Relaxed structures: VRhZn

In VRhZn, a fraction x of the Zn atoms was replaced by In. Every composition used one cell of 12 atoms with 4 of these sites, and the atoms and the lattice relaxed.

VRhZn (P4/nmm), relaxed in optPBE-vdW (VASP):
{"group": "P4/nmm", "origin": 2, "cell": {"a": 2.998, "c": 9.305}, "sites": [["Rh", "2c", 0.25, 0.25, 0.2381], ["V", "2c", 0.25, 0.25, 0.9188], ["Zn", "2c", 0.25, 0.25, 0.5876]]}

V4Rh4Zn3In (I4mm), relaxed in PBEsol (our DFT code):
{"group": "I4mm", "cell": {"a": 4.228, "c": 18.642}, "sites": [["In", "2a", 0, 0, 0.9574], ["Rh", "2a", 0, 0, 0.1321], ["Rh", "2a", 0, 0, 0.6326], ["Rh", "4b", 0, 0.5, 0.364], ["V", "2a", 0, 0, 0.2877], ["V", "2a", 0, 0, 0.7872], ["V", "4b", 0, 0.5, 0.2091], ["Zn", "2a", 0, 0, 0.4539], ["Zn", "4b", 0, 0.5, 0.0513]]}

V4Rh4Zn3In (I4mm), relaxed in optPBE-vdW (VASP) (doubtful: it relaxed to a cell whose proportions differ from the given one's by over 8%):
{"group": "I4mm", "cell": {"a": 4.167, "c": 20.886}, "sites": [["In", "2a", 0, 0, 0.9525], ["Rh", "2a", 0, 0, 0.1416], ["Rh", "2a", 0, 0, 0.64], ["Rh", "4b", 0, 0.5, 0.357], ["V", "2a", 0, 0, 0.2856], ["V", "2a", 0, 0, 0.7851], ["V", "4b", 0, 0.5, 0.2117], ["Zn", "2a", 0, 0, 0.4414], ["Zn", "4b", 0, 0.5, 0.0582]]}

V2Rh2ZnIn (P4mm), relaxed in r2SCAN (our DFT code):
{"group": "P4mm", "cell": {"a": 2.961, "c": 10.351}, "sites": [["In", "1a", 0, 0, 0.6005], ["Rh", "1a", 0, 0, 0.2176], ["Rh", "1b", 0.5, 0.5, 0.7931], ["V", "1a", 0, 0, 0.9316], ["V", "1b", 0.5, 0.5, 0.08], ["Zn", "1b", 0.5, 0.5, 0.3772]]}

V2Rh2ZnIn (P4mm), relaxed in PBEsol (our DFT code):
{"group": "P4mm", "cell": {"a": 2.946, "c": 10.251}, "sites": [["In", "1a", 0, 0, 0.5993], ["Rh", "1a", 0, 0, 0.218], ["Rh", "1b", 0.5, 0.5, 0.7925], ["V", "1a", 0, 0, 0.9326], ["V", "1b", 0.5, 0.5, 0.0789], ["Zn", "1b", 0.5, 0.5, 0.3787]]}

V2Rh2ZnIn (P4mm), relaxed in optB88-vdW (VASP):
{"group": "P4mm", "cell": {"a": 2.968, "c": 10.626}, "sites": [["In", "1a", 0, 0, 0.6033], ["Rh", "1a", 0, 0, 0.2138], ["Rh", "1b", 0.5, 0.5, 0.7976], ["V", "1a", 0, 0, 0.9337], ["V", "1b", 0.5, 0.5, 0.0779], ["Zn", "1b", 0.5, 0.5, 0.3737]]}

V2Rh2ZnIn (P4mm), relaxed in optPBE-vdW (VASP):
{"group": "P4mm", "cell": {"a": 2.979, "c": 10.702}, "sites": [["In", "1a", 0, 0, 0.604], ["Rh", "1a", 0, 0, 0.2132], ["Rh", "1b", 0.5, 0.5, 0.7981], ["V", "1a", 0, 0, 0.9335], ["V", "1b", 0.5, 0.5, 0.0779], ["Zn", "1b", 0.5, 0.5, 0.3733]]}

V2Rh2ZnIn (P4mm), relaxed in r2SCAN+D3(BJ)-ATM (our DFT code):
{"group": "P4mm", "cell": {"a": 2.957, "c": 10.247}, "sites": [["In", "1a", 0, 0, 0.5988], ["Rh", "1a", 0, 0, 0.2189], ["Rh", "1b", 0.5, 0.5, 0.7915], ["V", "1a", 0, 0, 0.9317], ["V", "1b", 0.5, 0.5, 0.0801], ["Zn", "1b", 0.5, 0.5, 0.379]]}

V2Rh2ZnIn (P4mm), relaxed in HSE06 (our DFT code):
{"group": "P4mm", "cell": {"a": 2.919, "c": 10.763}, "sites": [["In", "1a", 0, 0, 0.6098], ["Rh", "1a", 0, 0, 0.2115], ["Rh", "1b", 0.5, 0.5, 0.7975], ["V", "1a", 0, 0, 0.9329], ["V", "1b", 0.5, 0.5, 0.0785], ["Zn", "1b", 0.5, 0.5, 0.3699]]}

V4Rh4ZnIn3 (I4mm), unstable to distortion according to a learned potential, relaxed in PBEsol (our DFT code):
{"group": "I4mm", "cell": {"a": 4.15, "c": 21.842}, "sites": [["In", "2a", 0, 0, 0.5569], ["In", "4b", 0, 0.5, 0.4416], ["Rh", "2a", 0, 0, 0.3478], ["Rh", "2a", 0, 0, 0.8514], ["Rh", "4b", 0, 0.5, 0.1473], ["V", "2a", 0, 0, 0.2129], ["V", "2a", 0, 0, 0.7137], ["V", "4b", 0, 0.5, 0.2838], ["Zn", "2a", 0, 0, 0.0719]]}

V4Rh4ZnIn3 (I4mm), unstable to distortion according to a learned potential, relaxed in optPBE-vdW (VASP):
{"group": "I4mm", "cell": {"a": 4.221, "c": 22.381}, "sites": [["In", "2a", 0, 0, 0.5572], ["In", "4b", 0, 0.5, 0.4405], ["Rh", "2a", 0, 0, 0.3462], ["Rh", "2a", 0, 0, 0.8496], ["Rh", "4b", 0, 0.5, 0.1488], ["V", "2a", 0, 0, 0.2133], ["V", "2a", 0, 0, 0.7141], ["V", "4b", 0, 0.5, 0.2834], ["Zn", "2a", 0, 0, 0.0742]]}

VRhIn (P4/nmm), relaxed in r2SCAN (our DFT code):
{"group": "P4/nmm", "origin": 2, "cell": {"a": 2.988, "c": 11.034}, "sites": [["In", "2c", 0.25, 0.25, 0.6215], ["Rh", "2c", 0.25, 0.25, 0.198], ["V", "2c", 0.25, 0.25, 0.9292]]}

VRhIn (P4/nmm), relaxed in PBEsol (our DFT code):
{"group": "P4/nmm", "origin": 2, "cell": {"a": 2.968, "c": 10.974}, "sites": [["In", "2c", 0.25, 0.25, 0.3792], ["Rh", "2c", 0.25, 0.25, 0.8019], ["V", "2c", 0.25, 0.25, 0.0699]]}

VRhIn (P4/nmm), relaxed in optPBE-vdW (VASP):
{"group": "P4/nmm", "origin": 2, "cell": {"a": 3.02, "c": 11.215}, "sites": [["In", "2c", 0.25, 0.25, 0.6221], ["Rh", "2c", 0.25, 0.25, 0.1953], ["V", "2c", 0.25, 0.25, 0.9307]]}

VRhIn (P4/nmm), relaxed in r2SCAN+D3(BJ)-ATM (our DFT code):
{"group": "P4/nmm", "origin": 2, "cell": {"a": 2.977, "c": 11.002}, "sites": [["In", "2c", 0.25, 0.25, 0.6211], ["Rh", "2c", 0.25, 0.25, 0.1987], ["V", "2c", 0.25, 0.25, 0.9293]]}
